Relaxed structures: Sc2IrPd3Si4

One point defect at a time was put into Sc2IrPd3Si4: Si vacancy (site 2 of 3); Si-on-Pd antisite (5-fold site); Ir vacancy. The perfect cell has 40 atoms. Its lattice was held, and the atoms relaxed.

Sc2IrPd3Si4 (P-4m2), relaxed in r2SCAN:
{"group": "P-4m2", "cell": {"a": 3.903, "c": 10.451}, "sites": [["Ir", "1b", 0.5, 0.5, 0], ["Pd", "1a", 0, 0, 0], ["Pd", "2g", 0, 0.5, 0.3607], ["Sc", "2g", 0, 0.5, 0.7607], ["Si", "1c", 0.5, 0.5, 0.5], ["Si", "1d", 0, 0, 0.5], ["Si", "2g", 0, 0.5, 0.1363]]}

Sc2IrPd3Si4 (P-4m2), relaxed in PBEsol:
{"group": "P-4m2", "cell": {"a": 3.88, "c": 10.434}, "sites": [["Ir", "1b", 0.5, 0.5, 0], ["Pd", "1a", 0, 0, 0], ["Pd", "2g", 0, 0.5, 0.3604], ["Sc", "2g", 0, 0.5, 0.7623], ["Si", "1c", 0.5, 0.5, 0.5], ["Si", "1d", 0, 0, 0.5], ["Si", "2g", 0, 0.5, 0.137]]}

A neutral Si vacancy (site 2 of 3) in Sc2IrPd3Si4 (P-4m2), 40-atom cell, relaxed in r2SCAN:
{"group": "I-4m2", "cell": {"a": 7.806, "c": 20.902}, "sites": [["Ir", "8h", 0.2491, 0.2509, 0.75], ["Pd", "2c", 0, 0.5, 0.25], ["Pd", "2d", 0, 0.5, 0.75], ["Pd", "4e", 0, 0, 0.25], ["Pd", "8i", 0, 0.2375, 0.9339], ["Pd", "8i", 0, 0.2462, 0.4292], ["Sc", "8i", 0, 0.253, 0.6284], ["Sc", "8i", 0, 0.2552, 0.129], ["Si", "2b", 0, 0, 0.5], ["Si", "4f", 0, 0.5, 0.0003], ["Si", "8g", 0.248, 0.248, 0.5], ["Si", "8i", 0, 0.2482, 0.82], ["Si", "8i", 0, 0.25, 0.3175]]}

A neutral Si vacancy (site 2 of 3) in Sc2IrPd3Si4 (P-4m2), 40-atom cell, relaxed in PBEsol:
{"group": "I-4m2", "cell": {"a": 7.759, "c": 20.867}, "sites": [["Ir", "8h", 0.2489, 0.2511, 0.75], ["Pd", "2c", 0, 0.5, 0.25], ["Pd", "2d", 0, 0.5, 0.75], ["Pd", "4e", 0, 0, 0.2499], ["Pd", "8i", 0, 0.2327, 0.9341], ["Pd", "8i", 0, 0.2477, 0.4294], ["Sc", "8i", 0, 0.2531, 0.6287], ["Sc", "8i", 0, 0.2559, 0.1305], ["Si", "2b", 0, 0, 0.5], ["Si", "4f", 0, 0.5, 0.5011], ["Si", "8g", 0.2482, 0.2482, 0.5], ["Si", "8i", 0, 0.2482, 0.8205], ["Si", "8i", 0, 0.2494, 0.3178]]}

A neutral Si-on-Pd antisite (5-fold site) in Sc2IrPd3Si4 (P-4m2), 40-atom cell, relaxed in r2SCAN:
40
Lattice="-7.8061 0 0 0 -7.8061 0 3.9031 3.9031 10.4509" pbc="T T T"
Pd -3.903 -3.903 0.012
Ir -5.853 -1.952 0.008
Ir -1.953 -1.952 0.008
Pd -3.903 0 0.012
Si -5.869 -3.911 1.433
Si -1.937 -3.911 1.433
Si -5.869 0.008 1.433
Si -1.937 0.008 1.433
Sc -3.903 -5.855 2.419
Sc 0 -5.855 2.445
Sc 0 -1.952 2.423
Sc -3.903 -1.952 2.528
Pd -5.874 -3.928 3.787
Pd -1.932 -3.928 3.787
Pd -5.874 0.025 3.787
Pd -1.932 0.025 3.787
Si -3.903 -3.874 5.218
Si 0 -3.888 5.226
Si -5.825 -1.952 5.214
Si -1.981 -1.952 5.214
Si -3.903 -0.029 5.218
Si 0 -0.015 5.226
Si -5.847 1.952 5.237
Si -1.959 1.952 5.237
Pd -3.903 -1.952 6.691
Pd 0 -1.952 6.667
Pd -3.903 1.952 6.668
Si 0 1.952 6.737
Sc -1.945 -3.898 7.969
Sc 1.945 -3.898 7.969
Sc -1.945 -0.005 7.969
Sc 1.945 -0.005 7.969
Si -3.903 -1.952 9.022
Si 0 -1.952 9.022
Si -3.903 1.952 9.024
Si 0 1.952 9.055
Pd -3.903 -3.903 10.429
Ir -1.95 -1.952 10.436
Ir 1.95 -1.952 10.436
Pd -3.903 0 10.429

A neutral Si-on-Pd antisite (5-fold site) in Sc2IrPd3Si4 (P-4m2), 40-atom cell, relaxed in PBEsol:
40
Lattice="-7.7594 0 0 0 -7.7594 0 3.8797 3.8797 10.4335" pbc="T T T"
Pd -3.88 -3.881 0.013
Ir -5.819 -1.94 0.01
Ir -1.94 -1.94 0.01
Pd -3.88 0.001 0.013
Si -5.835 -3.889 1.436
Si -1.924 -3.889 1.436
Si -5.835 0.01 1.436
Si -1.924 0.01 1.436
Sc -3.88 -5.82 2.404
Sc 0 -5.82 2.435
Sc 0 -1.94 2.408
Sc -3.88 -1.94 2.503
Pd -5.837 -3.903 3.774
Pd -1.922 -3.903 3.774
Pd -5.837 0.023 3.774
Pd -1.922 0.023 3.774
Si -3.88 -3.851 5.21
Si 0 -3.865 5.216
Si -5.79 -1.94 5.206
Si -1.969 -1.94 5.206
Si -3.88 -0.029 5.21
Si 0 -0.015 5.216
Si -5.811 1.94 5.224
Si -1.949 1.94 5.224
Pd -3.88 -1.94 6.684
Pd 0 -1.94 6.659
Pd -3.88 1.94 6.66
Si 0 1.94 6.735
Sc -1.933 -3.878 7.969
Sc 1.933 -3.878 7.969
Sc -1.933 -0.001 7.969
Sc 1.933 -0.001 7.969
Si -3.88 -1.94 9
Si 0 -1.94 8.999
Si -3.88 1.94 9.001
Si 0 1.94 9.044
Pd -3.88 -3.879 10.413
Ir -1.938 -1.94 10.419
Ir 1.938 -1.94 10.419
Pd -3.88 0 10.413

A neutral Ir vacancy in Sc2IrPd3Si4 (P-4m2), 40-atom cell, relaxed in r2SCAN:
{"group": "I-4m2", "cell": {"a": 7.806, "c": 20.902}, "sites": [["Ir", "2b", 0, 0, 0.5], ["Ir", "4f", 0, 0.5, 0.501], ["Pd", "8g", 0.2438, 0.2438, 0], ["Pd", "8i", 0, 0.2465, 0.8187], ["Pd", "8i", 0, 0.2521, 0.3212], ["Sc", "8i", 0, 0.2517, 0.6179], ["Sc", "8i", 0, 0.2547, 0.1186], ["Si", "2c", 0, 0.5, 0.25], ["Si", "2d", 0, 0.5, 0.75], ["Si", "4e", 0, 0, 0.2525], ["Si", "8h", 0.248, 0.252, 0.25], ["Si", "8i", 0, 0.2493, 0.4341], ["Si", "8i", 0, 0.2502, 0.9319]]}

A neutral Ir vacancy in Sc2IrPd3Si4 (P-4m2), 40-atom cell, relaxed in PBEsol:
{"group": "I-4m2", "cell": {"a": 7.759, "c": 20.867}, "sites": [["Ir", "2b", 0, 0, 0.5], ["Ir", "4f", 0, 0.5, 0.5013], ["Pd", "8g", 0.2445, 0.2445, 0], ["Pd", "8i", 0, 0.2469, 0.8192], ["Pd", "8i", 0, 0.2517, 0.3213], ["Sc", "8i", 0, 0.2523, 0.617], ["Sc", "8i", 0, 0.2548, 0.1187], ["Si", "2c", 0, 0.5, 0.25], ["Si", "2d", 0, 0.5, 0.75], ["Si", "4e", 0, 0, 0.2522], ["Si", "8h", 0.2484, 0.2516, 0.25], ["Si", "8i", 0, 0.246, 0.9323], ["Si", "8i", 0, 0.2497, 0.4335]]}
